Relaxed structures from a DFT study of the reaction Al (adatom) + Ge (top layer) → Al (top layer) + Ge (adatom) (an adatom's exchange into the top layer) on clean Si(001)-2×1, with its top layer of Ge

They can include metastable forms and reference structures, such as a clean host or a free molecule. Learned potentials proposed many of the starting structures, and made any amorphous part.

A slab (AlGe16H32Si96, net moment 1 μB), relaxed in r2SCAN+rVV10 with the first 64 atoms held:
145
Lattice="15.3748 0 0 0 15.3748 0 0 0 22.5" pbc="T T F"
H 1.922 0.789 6
H 5.766 0.789 6
H 9.609 0.789 6
H 13.453 0.789 6
H 1.922 3.055 6
H 5.766 3.055 6
H 9.609 3.055 6
H 13.453 3.055 6
H 1.922 4.633 6
H 5.766 4.633 6
H 9.609 4.633 6
H 13.453 4.633 6
H 1.922 6.899 6
H 5.766 6.899 6
H 9.609 6.899 6
H 13.453 6.899 6
H 1.922 8.476 6
H 5.766 8.476 6
H 9.609 8.476 6
H 13.453 8.476 6
H 1.922 10.742 6
H 5.766 10.742 6
H 9.609 10.742 6
H 13.453 10.742 6
H 1.922 12.32 6
H 5.766 12.32 6
H 9.609 12.32 6
H 13.453 12.32 6
H 1.922 14.586 6
H 5.766 14.586 6
H 9.609 14.586 6
H 13.453 14.586 6
Si 1.922 1.922 6.968
Si 5.766 1.922 6.968
Si 9.609 1.922 6.968
Si 13.453 1.922 6.968
Si 1.922 5.766 6.968
Si 5.766 5.766 6.968
Si 9.609 5.766 6.968
Si 13.453 5.766 6.968
Si 1.922 9.609 6.968
Si 5.766 9.609 6.968
Si 9.609 9.609 6.968
Si 13.453 9.609 6.968
Si 1.922 13.453 6.968
Si 5.766 13.453 6.968
Si 9.609 13.453 6.968
Si 13.453 13.453 6.968
Si 0 1.922 8.327
Si 3.844 1.922 8.327
Si 7.687 1.922 8.327
Si 11.531 1.922 8.327
Si 0 5.766 8.327
Si 3.844 5.766 8.327
Si 7.687 5.766 8.327
Si 11.531 5.766 8.327
Si 0 9.609 8.327
Si 3.844 9.609 8.327
Si 7.687 9.609 8.327
Si 11.531 9.609 8.327
Si 0 13.453 8.327
Si 3.844 13.453 8.327
Si 7.687 13.453 8.327
Si 11.531 13.453 8.327
Si 3.86 0.001 9.69
Si 7.641 0.001 9.691
Si 11.537 0.001 9.69
Si 15.321 0.001 9.685
Si 3.889 3.839 9.677
Si 7.675 3.841 9.678
Si 11.585 3.838 9.68
Si 15.36 3.843 9.684
Si 3.858 7.69 9.68
Si 7.657 7.687 9.687
Si 11.562 7.694 9.673
Si 15.326 7.689 9.685
Si 3.888 11.531 9.684
Si 7.67 11.531 9.681
Si 11.569 11.528 9.691
Si 15.353 11.531 9.685
Si 1.896 0.002 10.965
Si 9.583 0.009 10.986
Si 1.945 3.842 10.963
Si 9.634 3.827 10.952
Si 1.903 7.688 10.964
Si 9.619 7.689 10.958
Si 1.938 11.533 10.962
Si 9.614 11.524 10.976
Si 5.747 0.005 11.13
Si 13.424 0.004 11.121
Si 5.782 3.827 11.1
Si 13.478 3.842 11.119
Si 5.749 7.693 11.103
Si 13.434 7.691 11.124
Si 5.787 11.539 11.115
Si 13.469 11.532 11.124
Si 9.718 5.756 12.249
Si 1.916 1.923 12.305
Si 9.586 1.934 12.325
Si 1.932 5.765 12.298
Si 1.913 9.611 12.299
Si 9.625 9.594 12.309
Si 9.608 13.448 12.31
Si 1.917 13.453 12.3
Si 5.771 1.929 12.533
Si 13.436 1.925 12.519
Si 5.743 5.759 12.466
Si 13.456 5.763 12.512
Si 5.737 9.611 12.506
Si 13.437 9.613 12.525
Si 5.765 13.453 12.523
Si 13.445 13.456 12.516
Si 7.818 5.767 13.578
Si 0.063 1.793 13.795
Si 7.765 1.823 13.822
Si 3.768 2.055 13.795
Si 11.441 2.074 13.803
Si 3.78 5.637 13.795
Si 11.474 5.628 13.797
Si 0.08 5.891 13.784
Si 0.064 9.478 13.792
Si 7.739 9.589 13.774
Si 3.756 9.747 13.796
Si 11.433 9.714 13.799
Si 3.765 13.328 13.793
Si 11.454 13.34 13.803
Si 0.067 13.581 13.792
Si 7.758 13.598 13.806
Ge 2.904 0.005 14.604
Ge 10.584 0.02 14.601
Ge 0.932 3.841 14.607
Ge 2.909 7.688 14.6
Ge 0.927 11.53 14.603
Ge 8.681 11.59 14.651
Ge 8.501 3.842 14.883
Ge 10.965 7.661 14.939
Ge 8.435 7.65 14.985
Ge 0.521 -0.001 15.404
Ge 8.207 0.015 15.41
Ge 3.322 3.846 15.409
Ge 11.055 3.867 15.438
Ge 0.527 7.682 15.401
Ge 3.31 11.539 15.411
Ge 11.059 11.529 15.409
Al 7.733 5.697 16.351

A slab (AlGe16H32Si96, net moment 1 μB), relaxed in r2SCAN+rVV10 with the first 64 atoms held:
145
Lattice="15.3748 0 0 0 15.3748 0 0 0 22.5" pbc="T T F"
H 1.922 0.789 6
H 5.766 0.789 6
H 9.609 0.789 6
H 13.453 0.789 6
H 1.922 3.055 6
H 5.766 3.055 6
H 9.609 3.055 6
H 13.453 3.055 6
H 1.922 4.633 6
H 5.766 4.633 6
H 9.609 4.633 6
H 13.453 4.633 6
H 1.922 6.899 6
H 5.766 6.899 6
H 9.609 6.899 6
H 13.453 6.899 6
H 1.922 8.476 6
H 5.766 8.476 6
H 9.609 8.476 6
H 13.453 8.476 6
H 1.922 10.742 6
H 5.766 10.742 6
H 9.609 10.742 6
H 13.453 10.742 6
H 1.922 12.32 6
H 5.766 12.32 6
H 9.609 12.32 6
H 13.453 12.32 6
H 1.922 14.586 6
H 5.766 14.586 6
H 9.609 14.586 6
H 13.453 14.586 6
Si 1.922 1.922 6.968
Si 5.766 1.922 6.968
Si 9.609 1.922 6.968
Si 13.453 1.922 6.968
Si 1.922 5.766 6.968
Si 5.766 5.766 6.968
Si 9.609 5.766 6.968
Si 13.453 5.766 6.968
Si 1.922 9.609 6.968
Si 5.766 9.609 6.968
Si 9.609 9.609 6.968
Si 13.453 9.609 6.968
Si 1.922 13.453 6.968
Si 5.766 13.453 6.968
Si 9.609 13.453 6.968
Si 13.453 13.453 6.968
Si 0 1.922 8.327
Si 3.844 1.922 8.327
Si 7.687 1.922 8.327
Si 11.531 1.922 8.327
Si 0 5.766 8.327
Si 3.844 5.766 8.327
Si 7.687 5.766 8.327
Si 11.531 5.766 8.327
Si 0 9.609 8.327
Si 3.844 9.609 8.327
Si 7.687 9.609 8.327
Si 11.531 9.609 8.327
Si 0 13.453 8.327
Si 3.844 13.453 8.327
Si 7.687 13.453 8.327
Si 11.531 13.453 8.327
Si 3.861 0.003 9.69
Si 7.639 0.001 9.689
Si 11.538 0 9.688
Si 15.324 0 9.683
Si 3.882 3.834 9.667
Si 7.685 3.848 9.691
Si 11.575 3.845 9.69
Si 15.365 3.84 9.677
Si 3.857 7.691 9.676
Si 7.653 7.686 9.69
Si 11.548 7.691 9.683
Si 15.329 7.688 9.679
Si 3.888 11.535 9.677
Si 7.676 11.527 9.689
Si 11.57 11.526 9.693
Si 15.361 11.534 9.678
Si 1.898 0.002 10.965
Si 9.583 0.015 10.981
Si 1.944 3.839 10.961
Si 9.638 3.857 11.001
Si 1.903 7.687 10.96
Si 9.604 7.685 10.984
Si 1.941 11.535 10.96
Si 9.624 11.514 10.995
Si 5.746 0.012 11.13
Si 5.769 3.815 11.082
Si 13.485 3.828 11.103
Si 5.742 7.698 11.101
Si 13.437 7.688 11.109
Si 5.78 11.547 11.104
Si 13.48 11.539 11.108
Si 13.428 15.372 11.114
Si 1.919 1.923 12.305
Si 9.576 1.932 12.331
Si 1.932 5.764 12.292
Si 1.916 9.611 12.292
Si 1.919 13.454 12.299
Si 9.604 13.454 12.309
Si 5.707 5.742 12.428
Si 9.665 5.796 12.354
Si 9.591 9.579 12.353
Si 5.777 1.932 12.537
Si 13.445 1.914 12.51
Si 13.49 5.752 12.478
Si 5.73 9.63 12.488
Si 13.472 9.62 12.493
Si 5.761 13.459 12.515
Si 13.448 13.454 12.514
Si 7.703 5.672 13.629
Si 0.064 1.789 13.792
Si 7.768 1.835 13.838
Si 11.45 2.044 13.789
Si 3.772 2.059 13.795
Si 3.776 5.63 13.787
Si 11.552 5.581 13.81
Si 0.089 5.883 13.777
Si 0.076 9.478 13.787
Si 7.679 9.584 13.814
Si 11.498 9.735 13.787
Si 3.757 9.751 13.785
Si 3.765 13.331 13.791
Si 11.455 13.332 13.797
Si 0.069 13.579 13.79
Si 7.749 13.619 13.802
Ge 2.906 0.009 14.602
Ge 10.575 0.004 14.609
Ge 0.938 3.833 14.604
Ge 10.846 7.649 14.642
Ge 2.92 7.687 14.586
Ge 0.932 11.53 14.601
Ge 8.634 11.592 14.608
Ge 8.505 3.815 14.97
Al 8.379 7.612 15.047
Ge 8.198 0.016 15.417
Ge 3.328 3.849 15.412
Ge 11.052 3.819 15.43
Ge 0.535 7.677 15.393
Ge 3.314 11.538 15.407
Ge 11.018 11.529 15.402
Ge 0.523 15.372 15.403
Ge 7.324 5.621 16.166
